Relaxed crystal structures

LiBeSb (P63mc), relaxed in PBE:
{"group": "P6_3mc", "cell": {"a": 4.166, "c": 6.77}, "sites": [["Li", "2a", 0, 0, 0], ["Be", "2b", "1/3", "2/3", 0.1454], ["Sb", "2b", "1/3", "2/3", 0.7625]]}

LiSrSb (Pnma), relaxed in PBE:
{"group": "Pnma", "cell": {"a": 8.066, "b": 4.83, "c": 8.527}, "sites": [["Sr", "4c", 0.0045, 0.25, 0.7054], ["Li", "4c", 0.156, 0.25, 0.0738], ["Sb", "4c", 0.2771, 0.25, 0.405]]}

NaLiTe (Pnma), relaxed in PBE:
{"group": "Pnma", "cell": {"a": 7.733, "b": 4.607, "c": 8.351}, "sites": [["Na", "4c", 0.015, 0.25, 0.6843], ["Li", "4c", 0.1421, 0.25, 0.0706], ["Te", "4c", 0.2754, 0.25, 0.3916]]}

LiAlTe2 (I-42d), relaxed in PBE:
{"group": "I-42d", "cell": {"a": 6.41, "c": 11.922}, "sites": [["Li", "4a", 0, 0, 0], ["Al", "4b", 0, 0, 0.5], ["Te", "8d", 0.2674, 0.25, 0.125]]}

Li3TeI (R3m), relaxed in PBE:
{"group": "R3m", "cell": {"a": 4.581, "c": 22.809}, "sites": [["Te", "3a", 0, 0, 0], ["I", "3a", 0, 0, 0.4958], ["Li", "3a", 0, 0, 0.1216], ["Li", "3a", 0, 0, 0.3678], ["Li", "3a", 0, 0, 0.623]]}

Li4I3Br (I-42m), relaxed in PBE:
{"group": "I-42m", "cell": {"a": 6.306, "c": 12.595}, "sites": [["Br", "2a", 0, 0, 0], ["I", "2b", 0, 0, 0.5], ["I", "4d", 0, 0.5, 0.25], ["Li", "8i", 0.2349, 0.2349, 0.1189]]}

Li3I2Br (P42/mmc), relaxed in PBE:
{"group": "P4_2/mmc", "cell": {"a": 7.882, "c": 7.416}, "sites": [["Br", "2e", 0, 0, 0.25], ["Li", "2f", 0.5, 0.5, 0.25], ["I", "4m", 0.2426, 0.5, 0], ["Li", "4l", 0.2316, 0, 0.5]]}

LiCl (Pm-3n), relaxed in PBE:
{"group": "Pm-3n", "cell": {"a": 6.782}, "sites": [["Li", "6c", 0.25, 0, 0.5], ["Cl", "6d", 0.25, 0.5, 0]]}

Li3OBr (Pm-3m), relaxed in PBE:
{"group": "Pm-3m", "cell": {"a": 3.988}, "sites": [["Br", "1a", 0, 0, 0], ["O", "1b", 0.5, 0.5, 0.5], ["Li", "3c", 0, 0.5, 0.5]]}

Li4TeI2 (P-42m), relaxed in PBE:
{"group": "P-42m", "cell": {"a": 6.335, "c": 6.951}, "sites": [["Te", "1c", 0, 0, 0.5], ["I", "2e", 0.5, 0, 0], ["Li", "4n", 0.203, 0.203, 0.2291]]}

Li2MgBr4 (Cmmm), relaxed in PBE:
{"group": "Cmmm", "cell": {"a": 7.886, "b": 11.128, "c": 3.891}, "sites": [["Mg", "2a", 0, 0, 0], ["Li", "4f", 0.25, 0.25, 0.5], ["Br", "4h", 0.2367, 0, 0.5], ["Br", "4i", 0, 0.2413, 0]]}
